Relaxed structures from a DFT study of interstitial H in amorphous In-Ga-Zn oxide (In:Ga:Zn = 2:2:1)

They can include metastable forms and reference structures, such as a clean host or a free molecule. Learned potentials proposed many of the starting structures, and made any amorphous part.

A periodic cell (Ga28HIn28O98Zn14, charge +1), relaxed in r2SCAN:
169
Lattice="12.8972 0 0 0 12.8972 0 0 0 12.8972" pbc="T T T"
O 9.418 2.339 0.031
O 10.375 5.023 0.163
Ga 7.998 3.506 0.397
O 9.276 7.903 0.408
Zn 0.897 12.439 0.418
O 7.168 10.232 0.539
Ga 11.584 3.688 0.611
O 2.005 0.999 0.79
In 5.374 1.322 0.781
O 11.818 10.648 0.791
Ga 10.67 6.727 0.898
O 4.836 12.127 0.903
O 0.187 4.778 0.985
Ga 10.139 11.404 0.968
Ga 4.29 4.447 1.082
O 12.239 7.584 1.318
O 1.98 8.735 1.452
Ga 8.25 8.993 1.454
In 3.22 10.78 1.506
O 5.929 5.292 1.661
O 2.912 5.532 1.664
Zn 0.095 9.447 1.747
Zn 6.712 11.737 1.703
O 7.19 0.765 1.836
O 4.216 2.755 1.76
O 10.211 0.009 2.006
O 4.583 9.249 1.982
O 1.323 11.297 2.094
In 9.469 1.934 2.196
O 11.322 2.927 2.22
O 8.32 3.683 2.23
O 9.387 10.252 2.183
Zn 2.595 1.8 2.438
Ga 1.349 4.792 2.365
H 7.087 0.967 2.82
O 10.522 6.253 2.782
In 2.981 7.421 2.779
O 7.259 8.422 2.88
O 1.426 3.171 3.143
Ga 12.099 7.169 3.218
O 12.749 0.505 3.342
Ga 5.848 9.531 3.323
Zn 9.13 5.09 3.399
Ga 6.04 5.579 3.442
O 0.921 6.247 3.443
O 12.15 9.105 3.465
O 6.402 11.277 3.555
Ga 1.29 12.336 3.649
Ga 11.05 12.84 3.642
O 2.956 0.215 3.735
Zn 10.291 9.781 3.817
O 4.508 6.511 3.902
In 12.482 2.58 3.991
O 7.219 1.284 4.339
O 10.368 1.573 4.286
O 7.552 6.116 4.324
O 2.411 8.63 4.359
O 5.784 4.138 4.611
O 10.475 11.519 4.7
O 9.715 8.33 4.899
Zn 7.429 12.165 5.013
Ga 5.899 2.356 5.054
In 7.707 8.149 5.11
O 5.669 8.901 5.068
In 0.481 9.278 5.122
O 0.956 11.312 5.109
O 9.042 4.111 5.197
O 11.958 4.325 5.236
O 12.446 7.32 5.325
O 2.413 4.466 5.52
In 0.683 5.58 5.55
In 8.847 2.022 5.647
In 3.914 12.711 5.61
O 4.27 1.917 5.776
O 0.584 2.006 5.761
In 3.991 5.686 5.762
Ga 3.374 8.974 5.883
O 4.027 10.655 6.018
Zn 2.372 2.576 6.087
In 7.253 4.936 6.203
O 7.795 10.238 6.154
Ga 10.505 4.448 6.325
Ga 5.877 10.365 6.357
O 5.933 12.328 6.389
O 8.692 0.134 6.531
In 10.871 7.944 6.547
O 6.879 2.576 6.718
O 11.833 9.957 6.72
In 10.488 11.857 6.737
O 3.875 7.494 6.842
O 1.709 9.29 6.897
O 7.438 7.04 7.018
O 2.515 0.024 7.173
Zn 12.268 1.964 7.218
O 5.358 5.115 7.19
In 0.936 11.579 7.152
O 10.26 2.812 7.295
O 10.408 6.007 7.252
O 1.364 6.104 7.509
O 12.158 0.016 7.619
Zn 5.605 7.435 7.796
In 5.084 3.187 7.932
In 7.115 0.41 7.966
O 5.952 9.477 8.025
O 2.962 2.934 8.127
O 8.241 4.688 8.064
Ga 1.529 7.864 8.07
O 9.629 8.338 8.228
Ga 8.841 6.519 8.274
In 8.188 9.948 8.31
O 9.932 11.132 8.564
O 5.302 1.198 8.808
O 12.893 2.894 8.779
Ga 9.096 3.249 8.79
In 1.554 4.415 8.765
O 12.684 8.028 8.778
In 11.529 9.808 8.863
In 3.233 0.767 8.957
O 0.5 11.075 9.178
O 7.13 11.623 9.236
O 8.125 1.819 9.446
Zn 5.314 10.705 9.366
O 2.605 8.485 9.454
In 12.694 0.245 9.846
O 5.47 7.308 9.755
O 3.676 11.67 9.809
O 3.148 5.594 9.868
O 5.472 3.638 9.953
O 8.398 6.549 10.114
O 11.009 1.418 10.208
O 10.089 4.059 10.17
O 0.082 5.023 10.207
O 1.703 0.964 10.284
Ga 11.808 3.254 10.262
Ga 3.717 7.314 10.375
In 2.102 10.369 10.398
O 8.019 9.265 10.494
In 12.622 7.129 10.631
Ga 7.021 7.692 10.628
In 6.249 1.856 10.726
Ga 4.137 4.406 10.866
O 11.086 9.568 10.85
Ga 9.53 5.446 11.332
In 9.369 0.907 11.385
O 10.753 6.874 11.371
Zn 9.623 8.481 11.417
O 5.484 10.587 11.395
In 7.569 11.166 11.45
O 0.757 9.245 11.642
O 7.329 0.345 11.684
O 4.441 0.934 11.681
O 12.79 12.156 11.705
O 2.821 3.505 11.816
Ga 4.293 11.975 11.813
O 1.351 6.668 11.854
Ga 12.21 10.447 11.927
Zn 2.442 1.598 11.958
O 12.457 3.05 11.992
O 3.696 8.257 11.989
In 1.104 4.616 12.05
O 9.543 11.78 12.168
O 7.905 5.051 12.28
O 4.75 5.296 12.349
O 6.57 7.653 12.426
O 2.7 11.159 12.353
Ga 1.958 8.164 12.632
O 6.393 2.834 12.672
Zn 5.354 9.149 12.845
Ga 6.411 5.918 12.872

A periodic cell (Ga28HIn28O98Zn14, charge +1), relaxed in HSE06:
169
Lattice="12.8972 0 0 0 12.8972 0 0 0 12.8972" pbc="T T T"
O 9.422 2.322 0.03
O 10.422 5.061 0.141
Ga 7.999 3.472 0.394
O 9.28 7.909 0.402
O 7.172 10.234 0.538
Zn 0.854 12.454 0.461
Ga 11.619 3.725 0.614
O 1.989 1.004 0.776
In 5.355 1.327 0.776
O 11.848 10.68 0.793
Ga 10.639 6.733 0.945
O 4.815 12.13 0.904
O 0.239 4.772 0.977
Ga 10.158 11.413 0.978
Ga 4.297 4.464 1.117
O 12.209 7.583 1.341
O 1.978 8.719 1.444
Ga 8.26 9.007 1.451
In 3.214 10.772 1.484
O 4.204 2.757 1.738
O 5.936 5.295 1.675
O 2.926 5.551 1.703
Zn 6.679 11.738 1.703
O 7.144 0.765 1.827
Zn 0.084 9.433 1.754
O 10.213 0.012 2.026
O 4.571 9.254 1.997
O 1.344 11.297 2.108
In 9.533 1.955 2.184
O 11.367 2.939 2.213
O 8.353 3.663 2.215
O 9.419 10.243 2.173
Zn 2.582 1.798 2.428
Ga 1.36 4.805 2.383
H 7.072 0.975 2.802
O 10.508 6.252 2.807
In 2.997 7.446 2.785
O 7.271 8.425 2.866
O 1.434 3.181 3.153
Ga 12.091 7.166 3.235
Ga 5.86 9.522 3.321
O 12.755 0.502 3.363
Zn 9.109 5.081 3.412
Ga 6.031 5.578 3.455
O 0.885 6.232 3.465
O 12.155 9.098 3.483
O 6.412 11.261 3.553
Ga 1.291 12.324 3.667
Ga 11.053 12.857 3.661
O 2.94 0.22 3.756
Zn 10.299 9.798 3.831
O 4.5 6.505 3.912
In 12.504 2.586 4.003
O 7.224 1.285 4.346
O 10.373 1.594 4.28
O 7.545 6.114 4.325
O 2.386 8.594 4.382
O 5.808 4.121 4.598
O 10.498 11.536 4.721
O 9.705 8.348 4.91
Zn 7.415 12.18 5.011
Ga 5.903 2.35 5.064
In 7.712 8.138 5.105
O 5.709 8.888 5.06
In 0.467 9.27 5.143
O 0.947 11.296 5.123
O 9.032 4.106 5.207
O 11.96 4.317 5.265
O 12.431 7.325 5.351
O 2.402 4.508 5.531
In 8.845 2.023 5.64
In 0.663 5.591 5.569
In 3.912 12.707 5.609
O 4.269 1.903 5.755
O 0.595 2.016 5.766
In 3.978 5.712 5.774
Ga 3.346 8.984 5.895
O 4.047 10.644 5.944
Zn 2.387 2.608 6.061
In 7.24 4.929 6.201
O 7.799 10.25 6.16
Ga 10.492 4.449 6.333
Ga 5.887 10.361 6.335
O 5.925 12.325 6.39
O 8.698 0.151 6.54
In 10.847 7.951 6.552
O 6.868 2.568 6.723
O 11.826 9.943 6.736
In 10.482 11.862 6.749
O 3.884 7.51 6.835
O 1.703 9.289 6.908
O 7.425 7.028 7.003
Zn 12.278 1.967 7.224
O 5.344 5.086 7.162
O 10.39 6.015 7.243
In 0.922 11.59 7.153
O 2.534 12.875 7.181
O 10.253 2.815 7.293
O 1.356 6.108 7.527
O 12.154 0.013 7.621
Zn 5.612 7.475 7.787
In 5.084 3.183 7.94
In 7.113 0.409 7.962
O 8.243 4.683 8.041
O 5.952 9.498 8.01
O 2.967 2.94 8.118
Ga 1.516 7.869 8.086
O 9.6 8.333 8.22
Ga 8.822 6.516 8.265
In 8.187 9.956 8.3
O 9.936 11.114 8.552
O 5.297 1.193 8.804
O 12.894 2.898 8.785
Ga 9.086 3.247 8.78
In 1.564 4.409 8.763
O 12.684 8.04 8.8
In 3.239 0.754 8.943
In 11.535 9.812 8.871
O 0.501 11.082 9.174
O 7.143 11.623 9.225
O 8.111 1.824 9.424
Zn 5.33 10.717 9.368
O 2.601 8.493 9.458
O 5.467 7.34 9.744
O 3.68 11.666 9.814
In 12.702 0.242 9.854
O 3.151 5.601 9.888
O 5.458 3.616 9.956
O 8.352 6.515 10.096
O 11.02 1.401 10.226
O 10.082 4.044 10.165
O 0.1 5.013 10.192
O 1.712 0.948 10.257
Ga 11.802 3.244 10.261
Ga 3.722 7.324 10.362
In 2.102 10.38 10.391
O 8.016 9.262 10.496
In 12.6 7.08 10.603
Ga 7.021 7.688 10.623
In 6.254 1.844 10.718
Ga 4.136 4.4 10.871
O 11.084 9.614 10.854
Ga 9.524 5.444 11.317
O 10.715 6.879 11.262
In 9.383 0.896 11.394
Zn 9.637 8.496 11.408
O 5.5 10.591 11.398
In 7.579 11.161 11.451
O 7.356 0.335 11.635
O 0.774 9.276 11.646
O 4.455 0.924 11.685
O 12.8 12.168 11.707
O 2.79 3.498 11.759
Ga 4.3 11.968 11.812
Zn 2.439 1.59 11.941
O 1.294 6.68 11.863
Ga 12.229 10.46 11.927
O 12.452 3.076 11.986
In 1.11 4.623 12.032
O 3.692 8.224 11.994
O 9.539 11.787 12.192
O 7.926 5.038 12.308
O 2.725 11.134 12.343
O 4.763 5.252 12.367
O 6.561 7.626 12.414
Ga 1.949 8.166 12.616
O 6.409 2.802 12.659
Zn 5.359 9.134 12.831
Ga 6.42 5.896 12.875

A periodic cell (Ga28In28O98Zn14), relaxed in r2SCAN:
168
Lattice="12.8972 0 0 0 12.8972 0 0 0 12.8972" pbc="T T T"
O 9.446 2.377 0.084
O 10.266 5.008 0.194
Ga 8.019 3.577 0.347
O 9.258 7.876 0.388
O 7.175 10.231 0.542
Ga 11.273 3.499 0.713
Zn 0.594 12.495 0.656
O 1.889 0.951 0.787
In 5.433 1.342 0.768
O 11.911 10.85 0.847
Ga 10.671 6.709 0.884
O 4.819 12.125 0.888
Ga 10.143 11.485 1.041
Ga 4.228 4.46 1.085
O 12.858 4.635 1.104
O 12.213 7.627 1.3
Ga 8.268 8.996 1.433
O 1.989 8.696 1.452
In 3.22 10.791 1.471
O 7.204 0.717 1.615
O 5.847 5.346 1.609
O 2.817 5.507 1.645
O 4.16 2.742 1.675
Zn 6.73 11.781 1.705
Zn 0.12 9.473 1.755
O 4.592 9.251 1.967
O 9.475 10.195 2.144
O 10.081 0.044 2.166
O 8.17 3.763 2.193
O 1.358 11.234 2.166
In 8.892 1.768 2.311
Zn 2.561 1.787 2.393
O 10.942 2.849 2.417
Ga 1.252 4.778 2.366
O 10.545 6.245 2.776
In 3.002 7.396 2.773
O 7.286 8.438 2.869
O 12.774 0.462 3.142
O 1.38 3.147 3.122
Ga 12.102 7.183 3.201
Ga 5.867 9.545 3.293
Zn 9.217 4.991 3.357
Ga 6.117 5.532 3.386
O 0.896 6.253 3.434
O 12.187 9.1 3.47
O 6.455 11.276 3.557
O 2.957 0.241 3.731
Ga 1.304 12.344 3.675
Ga 11.092 12.881 3.696
Zn 10.322 9.776 3.818
O 4.557 6.462 3.852
In 12.449 2.558 3.99
O 7.588 1.369 4.283
O 7.599 6.114 4.293
O 2.438 8.578 4.382
O 5.923 4.079 4.537
O 10.513 11.491 4.69
O 10.792 1.406 4.843
O 9.747 8.312 4.883
Ga 6.105 2.311 4.991
O 5.676 8.902 5.039
Zn 7.555 12.185 4.962
In 7.731 8.147 5.066
In 0.515 9.28 5.13
O 0.93 11.332 5.131
O 9.134 4.108 5.194
O 12.04 4.302 5.314
O 2.468 4.51 5.437
O 12.479 7.334 5.356
In 0.728 5.604 5.553
In 3.969 12.747 5.575
O 4.415 1.936 5.689
O 0.716 1.957 5.686
In 4.039 5.723 5.737
In 9.031 2.017 5.767
Ga 3.429 8.986 5.875
Zn 2.465 2.621 5.994
O 4.063 10.68 5.971
O 7.831 10.23 6.108
In 7.31 4.936 6.151
Ga 5.924 10.4 6.293
O 6.004 12.365 6.295
Ga 10.565 4.479 6.359
In 10.891 7.972 6.545
O 8.741 0.097 6.566
O 6.964 2.535 6.706
O 11.882 9.948 6.74
In 10.584 11.896 6.718
O 3.918 7.505 6.842
O 1.758 9.291 6.906
O 7.458 7.066 6.984
Zn 12.411 1.942 7.149
O 5.407 5.079 7.116
O 2.588 0.001 7.155
In 1.016 11.552 7.182
O 10.426 6.041 7.269
O 10.287 2.886 7.377
O 1.379 6.088 7.529
O 12.249 0.017 7.639
Zn 5.655 7.498 7.768
In 7.146 0.43 7.945
In 5.099 3.164 7.862
O 5.976 9.521 7.977
O 2.965 2.935 8.051
O 8.219 4.74 8.056
Ga 1.542 7.857 8.077
O 9.646 8.373 8.223
Ga 8.845 6.558 8.254
In 8.228 9.999 8.273
O 9.992 11.153 8.541
O 5.312 1.19 8.761
O 12.881 2.874 8.775
Ga 9.068 3.308 8.798
In 1.545 4.383 8.799
O 12.703 8.018 8.814
In 3.251 0.767 8.947
In 11.552 9.808 8.891
O 0.53 11.043 9.194
O 7.157 11.633 9.199
Zn 5.342 10.734 9.341
O 8.097 1.879 9.42
O 2.613 8.47 9.465
O 5.5 7.337 9.722
In 12.694 0.234 9.844
O 3.129 5.608 9.835
O 3.693 11.668 9.791
O 5.359 3.616 9.917
O 8.438 6.609 10.101
O 1.706 0.962 10.248
O 10.986 1.397 10.191
O 10.064 4.076 10.187
O 0.052 4.962 10.247
Ga 11.767 3.221 10.265
Ga 3.752 7.298 10.354
In 2.124 10.35 10.423
O 8.051 9.297 10.492
In 12.653 7.079 10.646
Ga 7.041 7.732 10.617
In 6.236 1.885 10.692
Ga 4.014 4.356 10.851
O 11.071 9.639 10.893
Ga 9.52 5.475 11.331
In 9.369 0.948 11.414
O 10.788 6.868 11.42
Zn 9.647 8.484 11.422
O 5.519 10.585 11.373
In 7.597 11.178 11.465
O 7.352 0.352 11.562
O 4.436 0.939 11.674
O 2.647 3.465 11.728
O 0.746 9.211 11.67
O 12.829 12.177 11.708
Ga 4.322 11.971 11.811
Zn 2.404 1.52 11.969
O 1.287 6.575 11.959
O 3.69 8.191 11.99
Ga 12.24 10.477 11.957
O 12.267 3.005 12.06
In 0.915 4.518 12.172
O 7.848 5.084 12.191
O 9.551 11.841 12.244
O 4.667 5.245 12.317
O 2.773 11.074 12.318
O 6.531 7.644 12.392
O 6.426 2.865 12.611
Ga 1.953 8.1 12.639
Ga 6.33 5.9 12.796
Zn 5.35 9.16 12.837

A periodic cell (Ga28HIn28O98Zn14, net moment 1 μB), relaxed in r2SCAN:
169
Lattice="12.8972 0 0 0 12.8972 0 0 0 12.8972" pbc="T T T"
O 9.52 2.335 0.211
O 10.274 5.005 0.21
Ga 8.056 3.545 0.362
O 9.271 7.906 0.43
Zn 0.933 12.46 0.351
O 7.145 10.184 0.529
O 1.972 1.072 0.723
Ga 11.294 3.507 0.742
In 5.379 1.324 0.76
O 11.779 10.693 0.827
Ga 10.679 6.717 0.9
O 4.756 12.097 0.869
O 12.893 4.633 1.113
Ga 10.112 11.461 1.098
Ga 4.276 4.481 1.166
O 12.249 7.593 1.299
O 1.967 8.729 1.423
Ga 8.243 8.989 1.478
In 3.195 10.732 1.465
O 7.139 0.615 1.553
O 5.895 5.364 1.627
O 2.816 5.503 1.625
O 4.176 2.753 1.7
Zn 0.081 9.468 1.73
Zn 6.634 11.697 1.695
O 4.579 9.226 1.958
O 1.315 11.306 2.047
O 10.093 0.087 2.159
O 8.177 3.687 2.213
O 9.358 10.25 2.236
In 8.733 1.662 2.347
Zn 2.564 1.802 2.406
Ga 1.272 4.773 2.391
O 10.945 3.065 2.527
O 10.575 6.236 2.788
In 2.952 7.405 2.758
O 7.246 8.411 2.896
O 12.767 0.552 3.224
O 1.398 3.152 3.159
Zn 9.678 4.582 3.212
Ga 12.128 7.173 3.207
Ga 5.822 9.506 3.322
Ga 6.143 5.627 3.398
O 0.94 6.269 3.445
O 12.172 9.097 3.46
O 6.377 11.257 3.563
Ga 1.274 12.354 3.598
Ga 11.085 0.033 3.708
O 2.939 0.232 3.688
O 4.529 6.515 3.802
Zn 10.317 9.788 3.839
In 12.468 2.593 4.062
O 7.507 1.379 4.255
O 2.447 8.674 4.319
O 5.801 4.139 4.49
O 7.469 6.205 4.467
O 10.53 11.519 4.681
O 10.732 1.46 4.825
Ga 6.031 2.378 4.942
O 9.737 8.357 4.932
Zn 7.478 12.189 4.949
O 9.14 4.11 5.147
In 7.717 8.187 5.136
O 5.615 8.911 5.073
In 0.522 9.301 5.103
O 0.94 11.349 5.076
O 12.007 4.394 5.256
O 12.508 7.352 5.357
O 2.476 4.528 5.453
In 3.92 12.745 5.549
In 0.743 5.614 5.597
O 4.372 1.933 5.66
In 4.093 5.695 5.67
In 8.97 2.046 5.757
O 0.672 2.083 5.795
Ga 3.429 8.979 5.848
Zn 2.463 2.648 6.039
O 4.015 10.695 6.007
O 7.781 10.249 6.117
In 7.309 4.952 6.154
Ga 10.543 4.521 6.326
Ga 5.87 10.411 6.319
O 5.958 12.375 6.297
O 8.685 0.115 6.52
O 6.931 2.639 6.617
In 10.922 7.987 6.554
O 11.888 9.998 6.727
In 10.534 11.918 6.705
O 3.871 7.474 6.808
O 1.742 9.274 6.877
O 2.537 0.022 7.131
O 5.41 5.114 7.134
O 7.458 7.137 7.079
In 0.952 11.576 7.135
Zn 12.312 1.995 7.206
O 10.438 6.064 7.27
O 10.325 2.912 7.353
O 12.194 0.047 7.62
O 1.326 6.056 7.595
Zn 5.606 7.465 7.763
In 7.111 0.384 7.938
In 5.126 3.193 7.88
O 8.258 4.759 8.028
O 5.931 9.508 7.981
O 2.989 2.941 8.082
Ga 1.538 7.85 8.057
O 9.677 8.394 8.241
Ga 8.857 6.583 8.264
In 8.198 9.969 8.275
O 9.938 11.169 8.517
O 5.305 1.211 8.754
Ga 9.09 3.318 8.768
O 12.687 8.048 8.784
In 3.247 0.767 8.912
O 0.023 2.772 8.892
In 1.567 4.353 8.883
In 11.521 9.839 8.87
O 8.026 1.906 9.228
O 0.489 11.084 9.16
O 7.116 11.601 9.198
O 2.591 8.514 9.445
Zn 5.306 10.697 9.352
O 5.483 7.357 9.726
In 12.688 0.282 9.814
O 3.162 5.67 9.814
O 3.681 11.666 9.796
O 5.408 3.651 9.929
O 8.437 6.601 10.113
O 10.952 1.401 10.223
O 10.078 4.103 10.165
O 0.007 4.964 10.247
O 1.74 0.839 10.272
Ga 11.759 3.219 10.308
Ga 3.734 7.362 10.342
In 2.065 10.392 10.388
O 8.029 9.292 10.499
In 12.611 7.083 10.595
Ga 7.032 7.722 10.609
In 6.281 1.907 10.685
Ga 4.046 4.415 10.819
O 11.028 9.636 10.856
H 8.4 2.857 11.061
Ga 9.52 5.482 11.341
O 2.551 3.509 11.438
O 5.477 10.594 11.391
O 7.419 0.359 11.483
In 9.444 0.896 11.545
O 10.778 6.878 11.451
Zn 9.625 8.495 11.452
In 7.565 11.176 11.459
O 0.712 9.25 11.646
O 4.471 0.951 11.659
O 12.735 12.18 11.691
Ga 4.268 11.982 11.792
Zn 2.467 1.619 11.892
O 1.266 6.604 11.907
O 3.657 8.24 11.987
Ga 12.16 10.474 11.955
O 12.269 3.007 12.093
In 0.906 4.555 12.171
O 7.87 5.069 12.224
O 2.649 11.186 12.319
O 9.517 11.797 12.296
O 4.671 5.191 12.354
O 6.516 7.616 12.38
Ga 1.905 8.13 12.607
O 6.449 2.834 12.651
Ga 6.339 5.876 12.796
Zn 5.353 9.142 12.839

A periodic cell (Ga28HIn28O98Zn14, net moment 1 μB), relaxed in HSE06:
169
Lattice="12.8972 0 0 0 12.8972 0 0 0 12.8972" pbc="T T T"
O 9.533 2.329 0.194
O 10.31 5.03 0.191
Ga 8.068 3.518 0.342
O 9.277 7.91 0.424
Zn 0.882 12.457 0.412
O 7.166 10.197 0.523
O 1.955 1.054 0.725
In 5.362 1.336 0.74
Ga 11.321 3.53 0.733
O 11.822 10.744 0.828
Ga 10.653 6.721 0.936
O 4.735 12.111 0.871
O 0.032 4.628 1.09
Ga 10.134 11.474 1.101
Ga 4.272 4.487 1.161
O 12.218 7.603 1.317
O 1.972 8.708 1.432
O 7.102 0.617 1.536
Ga 8.258 9.005 1.472
In 3.192 10.73 1.455
O 5.894 5.357 1.638
O 2.823 5.506 1.647
O 4.171 2.754 1.678
Zn 0.075 9.463 1.741
Zn 6.596 11.699 1.687
O 4.588 9.26 1.954
O 1.337 11.295 2.077
O 10.069 0.089 2.183
O 8.208 3.649 2.19
O 9.403 10.239 2.217
In 8.685 1.63 2.335
Zn 2.56 1.796 2.4
Ga 1.274 4.77 2.389
O 11.006 3.091 2.516
O 10.569 6.231 2.806
In 2.919 7.389 2.783
O 7.261 8.424 2.882
O 12.763 0.535 3.235
O 1.404 3.157 3.164
Zn 9.705 4.542 3.207
Ga 12.118 7.176 3.216
Ga 5.837 9.509 3.313
Ga 6.11 5.618 3.412
O 0.916 6.256 3.449
O 12.176 9.094 3.476
O 6.399 11.252 3.556
Ga 1.271 12.342 3.626
Ga 11.076 0.054 3.72
O 2.922 0.235 3.716
O 4.496 6.496 3.816
Zn 10.323 9.809 3.852
In 12.482 2.592 4.063
O 7.509 1.372 4.257
O 2.416 8.634 4.35
O 5.819 4.113 4.474
O 7.426 6.21 4.48
O 10.549 11.538 4.703
O 10.727 1.487 4.815
O 9.715 8.374 4.927
Ga 6.031 2.368 4.95
Zn 7.473 12.191 4.955
O 9.134 4.111 5.146
In 7.708 8.18 5.13
O 5.646 8.912 5.059
In 0.504 9.294 5.127
O 0.932 11.333 5.099
O 12.015 4.374 5.297
O 12.485 7.35 5.363
O 2.458 4.561 5.48
In 0.72 5.624 5.602
In 3.917 12.744 5.556
O 4.371 1.919 5.65
In 4.073 5.719 5.694
O 0.685 2.062 5.781
In 8.968 2.051 5.752
Ga 3.401 8.987 5.861
Zn 2.467 2.668 6.019
O 4.026 10.687 5.951
In 7.293 4.945 6.145
O 7.782 10.255 6.125
Ga 10.528 4.521 6.33
Ga 5.873 10.409 6.303
O 5.953 12.371 6.297
O 8.694 0.131 6.531
In 10.886 7.99 6.539
O 6.927 2.626 6.616
O 11.876 9.967 6.737
In 10.531 11.924 6.718
O 3.892 7.493 6.804
O 1.736 9.277 6.891
O 5.397 5.075 7.105
O 7.446 7.141 7.073
In 0.949 11.582 7.144
O 2.556 12.881 7.149
Zn 12.329 1.99 7.198
O 10.303 2.916 7.348
O 10.417 6.074 7.255
O 12.197 0.039 7.626
O 1.325 6.08 7.59
Zn 5.615 7.517 7.765
In 7.11 0.387 7.93
In 5.119 3.184 7.886
O 8.255 4.764 8.002
O 5.926 9.538 7.974
O 2.986 2.95 8.077
Ga 1.519 7.865 8.079
O 9.658 8.397 8.23
Ga 8.838 6.588 8.255
In 8.197 9.981 8.265
O 9.947 11.152 8.505
O 5.298 1.202 8.745
Ga 9.078 3.33 8.755
In 1.566 4.37 8.846
O 12.69 8.053 8.823
In 3.25 0.758 8.912
O 0.011 2.826 8.854
In 11.516 9.825 8.872
O 8.005 1.927 9.215
O 0.496 11.077 9.159
O 7.13 11.61 9.183
Zn 5.319 10.721 9.361
O 2.588 8.511 9.456
O 5.477 7.381 9.724
In 12.697 0.261 9.821
O 3.153 5.654 9.843
O 3.672 11.664 9.808
O 5.383 3.618 9.93
O 8.407 6.583 10.098
O 1.729 0.883 10.239
O 10.98 1.389 10.23
O 10.078 4.097 10.155
O 0.041 4.964 10.24
Ga 11.764 3.218 10.292
Ga 3.734 7.354 10.342
In 2.066 10.386 10.393
O 8.024 9.294 10.499
In 12.609 7.052 10.598
Ga 7.03 7.721 10.608
In 6.285 1.889 10.676
Ga 4.048 4.401 10.839
O 11.027 9.676 10.858
H 8.423 2.84 11.005
Ga 9.521 5.484 11.328
O 7.46 0.355 11.44
O 10.755 6.888 11.374
Zn 9.636 8.507 11.44
O 5.496 10.609 11.397
In 9.471 0.894 11.546
O 2.589 3.508 11.534
In 7.58 11.18 11.46
O 4.478 0.936 11.654
O 0.723 9.262 11.661
O 12.766 12.178 11.686
Ga 4.269 11.974 11.8
Zn 2.453 1.601 11.894
O 1.238 6.613 11.926
O 3.657 8.22 11.987
Ga 12.18 10.48 11.953
O 12.272 3.029 12.074
In 0.923 4.555 12.155
O 7.89 5.064 12.243
O 2.67 11.152 12.317
O 9.527 11.814 12.311
O 4.701 5.181 12.358
O 6.518 7.604 12.375
O 6.469 2.808 12.626
Ga 1.91 8.131 12.608
Ga 6.359 5.871 12.815
Zn 5.363 9.137 12.836
